Relaxed structures: Pnma SrCaSi(100) on P42/nmc HfO2(100)

2 cells of SrCaSi(100) on 5 of HfO2(100), with [010] along [001]; the film is strained by +4.9% and −2.1% in the plane and −0.5% along its normal. The learned potential PET-MAD placed the film on the substrate, for up to three pairs of terminations. DFT then relaxed up to 6 Å on each side of the interface, with the rest of the substrate held and the rest of the film rigid, and the same atoms of each slab alone.

The interface (24 Ca, 55 Hf, 110 O, 24 Si and 24 Sr atoms), relaxed in r2SCAN+rVV10:
237
Lattice="0 5.1523 0 -17.8211 0 0 0 0 57.6" pbc="T T F"
O -16.039 0.911 7.29
O -12.475 0.911 7.29
O -8.911 0.911 7.29
O -5.346 0.911 7.29
O -1.782 0.911 7.29
O -16.04 3.343 7.355
O -12.476 3.343 7.355
O -8.912 3.343 7.355
O -5.348 3.343 7.355
O -1.783 3.343 7.355
Hf -14.258 2.046 7.63
Hf -10.693 2.046 7.63
Hf -7.129 2.046 7.63
Hf -3.565 2.046 7.63
Hf -0.001 2.046 7.63
Hf -16.039 4.676 8.895
Hf -12.475 4.676 8.895
Hf -8.91 4.676 8.895
Hf -5.346 4.676 8.895
Hf -1.782 4.676 8.895
O -14.256 0.693 9.142
O -10.692 0.693 9.142
O -7.127 0.693 9.142
O -3.563 0.693 9.142
O 0.001 0.693 9.142
O -14.258 3.313 9.189
O -10.694 3.313 9.189
O -7.129 3.313 9.189
O -3.565 3.313 9.189
O -0.001 3.313 9.189
O -16.041 4.135 10.955
O -12.476 4.135 10.955
O -8.912 4.135 10.955
O -5.348 4.135 10.955
O -1.784 4.135 10.955
O -16.039 1.568 11.111
O -12.474 1.568 11.111
O -8.91 1.568 11.111
O -5.346 1.568 11.111
O -1.782 1.568 11.111
Hf -17.819 2.522 11.121
Hf -14.255 2.522 11.121
Hf -10.691 2.522 11.121
Hf -7.126 2.522 11.121
Hf -3.562 2.522 11.121
Hf -16.039 0 12.794
Hf -12.475 0 12.794
Hf -8.911 0 12.794
Hf -5.346 0 12.794
Hf -1.782 0 12.794
O -14.257 1.038 12.794
O -10.693 1.038 12.794
O -7.128 1.038 12.794
O -3.564 1.038 12.794
O 0 1.038 12.794
O -14.257 3.615 12.794
O -10.693 3.615 12.794
O -7.128 3.615 12.794
O -3.564 3.615 12.794
O 0 3.615 12.794
O -16.039 1.538 14.577
O -12.475 1.538 14.577
O -8.911 1.538 14.577
O -5.346 1.538 14.577
O -1.782 1.538 14.577
Hf -14.257 2.576 14.577
Hf -10.693 2.576 14.577
Hf -7.128 2.576 14.577
Hf -3.564 2.576 14.577
Hf 0 2.576 14.577
O -16.039 4.114 14.577
O -12.475 4.114 14.577
O -8.911 4.114 14.577
O -5.346 4.114 14.577
O -1.782 4.114 14.577
Hf -16.039 0 16.359
Hf -12.475 0 16.359
Hf -8.911 0 16.359
Hf -5.346 0 16.359
Hf -1.782 0 16.359
O -14.257 1.038 16.359
O -10.693 1.038 16.359
O -7.128 1.038 16.359
O -3.564 1.038 16.359
O 0 1.038 16.359
O -14.257 3.615 16.359
O -10.693 3.615 16.359
O -7.128 3.615 16.359
O -3.564 3.615 16.359
O 0 3.615 16.359
O -16.039 1.538 18.141
O -12.475 1.538 18.141
O -8.911 1.538 18.141
O -5.346 1.538 18.141
O -1.782 1.538 18.141
Hf -14.257 2.576 18.141
Hf -10.693 2.576 18.141
Hf -7.128 2.576 18.141
Hf -3.564 2.576 18.141
Hf 0 2.576 18.141
O -16.039 4.114 18.141
O -12.475 4.114 18.141
O -8.911 4.114 18.141
O -5.346 4.114 18.141
O -1.782 4.114 18.141
Hf -16.039 0 19.923
Hf -12.475 0 19.923
Hf -8.911 0 19.923
Hf -5.346 0 19.923
Hf -1.782 0 19.923
O -14.257 1.038 19.923
O -10.693 1.038 19.923
O -7.128 1.038 19.923
O -3.564 1.038 19.923
O 0 1.038 19.923
O -14.257 3.615 19.923
O -10.693 3.615 19.923
O -7.128 3.615 19.923
O -3.564 3.615 19.923
O 0 3.615 19.923
O -16.014 1.591 21.622
O -5.352 1.571 21.594
Hf -14.242 2.543 21.642
Hf -7.119 2.534 21.625
Hf -3.545 2.49 21.595
O -1.753 1.514 21.675
O -8.923 1.586 21.654
Hf -17.786 2.556 21.657
Hf -10.681 2.59 21.716
O -5.402 4.142 21.7
O -1.752 4.082 21.677
O -16.109 4.182 21.737
O -12.453 1.541 21.784
O -12.462 4.133 21.775
O -8.938 4.152 21.77
O -3.579 0.914 23.374
O -3.579 3.53 23.367
O -17.803 0.933 23.529
O -7.089 0.88 23.518
O -14.44 3.45 23.465
O -7.085 3.457 23.5
O -0.014 3.514 23.53
Hf -1.749 4.953 23.543
O -14.304 0.875 23.628
Hf -5.318 4.876 23.648
O -10.577 0.847 23.69
O -10.675 3.466 23.664
Hf -16.084 4.905 23.744
Hf -8.859 4.855 23.732
Hf -12.445 5.013 23.71
Hf -3.559 2.313 24.951
Hf -6.932 2.251 25.113
Hf -14.306 2.356 25.121
O -1.856 1.142 25.208
Hf -0.119 2.327 25.221
O -1.896 3.699 25.19
O -5.226 1.105 25.29
O -12.429 1.357 25.314
O -5.25 3.599 25.262
O -12.835 3.862 25.318
Hf -10.414 2.249 25.356
O -8.722 3.619 25.4
O -16.134 3.696 25.434
O -8.703 1.081 25.453
O -16.143 1.188 25.455
Sr -2.781 4.933 27.142
Ca -16.642 4.963 27.302
Sr -12.24 4.998 27.286
Ca -8.502 4.879 27.388
Si -10.399 2.394 28.199
Si -1.136 2.371 28.161
Si -5.796 4.963 28.886
Si -14.558 4.977 29.192
Ca -4.296 2.381 29.35
Ca -13.191 2.398 29.579
Sr -7.739 2.364 30.247
Sr -16.617 2.394 30.392
Sr -1.947 4.972 30.827
Sr -10.939 4.967 30.854
Ca -5.571 4.961 31.854
Ca -14.469 4.97 32.053
Si -12.875 2.385 32.54
Si -3.965 2.385 32.54
Si -17.33 4.962 32.828
Si -8.419 4.962 32.828
Ca -9.984 2.404 33.494
Ca -1.073 2.404 33.494
Sr -15.363 2.397 34.532
Sr -6.453 2.397 34.532
Sr -12.125 4.981 34.85
Sr -3.214 4.981 34.85
Ca -17.503 4.973 35.884
Ca -8.592 4.973 35.884
Si -10.153 2.417 36.547
Si -1.242 2.417 36.547
Si -14.608 4.992 36.843
Si -5.697 4.992 36.843
Ca -13.047 2.396 37.505
Ca -4.137 2.396 37.505
Sr -16.578 2.403 38.539
Sr -7.667 2.403 38.539
Sr -10.908 4.975 38.858
Sr -1.997 4.975 38.858
Ca -14.439 4.978 39.898
Ca -5.528 4.978 39.898
Si -12.875 2.385 40.562
Si -3.965 2.385 40.562
Si -17.33 4.962 40.85
Si -8.419 4.962 40.85
Ca -9.984 2.404 41.516
Ca -1.073 2.404 41.516
Sr -15.363 2.397 42.554
Sr -6.453 2.397 42.554
Sr -12.125 4.981 42.872
Sr -3.214 4.981 42.872
Ca -17.503 4.973 43.906
Ca -8.592 4.973 43.906
Si -10.153 2.417 44.569
Si -1.242 2.417 44.569
Si -14.608 4.992 44.865
Si -5.697 4.992 44.865
Ca -13.048 2.413 45.45
Ca -4.137 2.413 45.45
Sr -16.559 2.408 46.561
Sr -7.648 2.408 46.561
Sr -10.911 4.987 46.91
Sr -2 4.987 46.91
Ca -14.345 4.987 47.905
Ca -5.434 4.987 47.905
Si -12.955 2.411 48.414
Si -4.045 2.411 48.414
Si -17.283 4.983 49.045
Si -8.372 4.983 49.045
Ca -10.297 2.408 49.567
Ca -1.386 2.408 49.567
Sr -15.497 2.414 50.274
Sr -6.586 2.414 50.274

The strained slab of Pnma SrCaSi(100) alone (24 Ca, 24 Si and 24 Sr atoms), relaxed in r2SCAN+rVV10:
72
Lattice="0 5.1523 0 -17.8211 0 0 0 0 38.4" pbc="T T F"
Sr -11.992 4.987 7.608
Sr -3.081 4.988 7.608
Ca -17.193 4.985 8.288
Ca -8.283 4.985 8.287
Si -10.223 2.41 8.835
Si -1.312 2.411 8.836
Si -14.536 4.989 9.478
Si -5.625 4.988 9.478
Ca -13.161 2.412 9.965
Ca -4.251 2.412 9.965
Sr -16.604 2.409 10.965
Sr -7.693 2.409 10.964
Sr -10.958 4.991 11.338
Sr -2.047 4.991 11.337
Ca -14.473 4.986 12.43
Ca -5.562 4.986 12.43
Si -12.898 2.406 13.04
Si -3.988 2.406 13.04
Si -17.353 4.983 13.328
Si -8.442 4.983 13.328
Ca -10.007 2.425 13.994
Ca -1.096 2.425 13.994
Sr -15.386 2.418 15.031
Sr -6.476 2.418 15.031
Sr -12.148 5.001 15.35
Sr -3.237 5.001 15.35
Ca -17.525 4.994 16.384
Ca -8.615 4.994 16.384
Si -10.176 2.438 17.047
Si -1.265 2.438 17.047
Si -14.631 5.013 17.343
Si -5.72 5.013 17.343
Ca -13.07 2.416 18.005
Ca -4.16 2.416 18.005
Sr -16.601 2.424 19.039
Sr -7.69 2.424 19.039
Sr -10.931 4.996 19.358
Sr -2.02 4.996 19.358
Ca -14.462 4.999 20.398
Ca -5.551 4.999 20.398
Si -12.898 2.406 21.062
Si -3.988 2.406 21.062
Si -17.353 4.983 21.35
Si -8.442 4.983 21.35
Ca -10.007 2.425 22.016
Ca -1.096 2.425 22.016
Sr -15.386 2.418 23.053
Sr -6.476 2.418 23.053
Sr -12.148 5.001 23.372
Sr -3.237 5.001 23.372
Ca -17.525 4.994 24.406
Ca -8.615 4.994 24.406
Si -10.176 2.438 25.069
Si -1.265 2.438 25.069
Si -14.631 5.013 25.365
Si -5.72 5.013 25.365
Ca -13.071 2.434 25.95
Ca -4.16 2.434 25.95
Sr -16.582 2.429 27.06
Sr -7.671 2.429 27.06
Sr -10.933 5.008 27.409
Sr -2.023 5.008 27.409
Ca -14.368 5.008 28.405
Ca -5.457 5.008 28.405
Si -12.978 2.432 28.914
Si -4.068 2.432 28.914
Si -17.306 5.004 29.545
Si -8.395 5.004 29.545
Ca -10.32 2.429 30.067
Ca -1.409 2.429 30.067
Sr -15.52 2.435 30.774
Sr -6.609 2.435 30.774
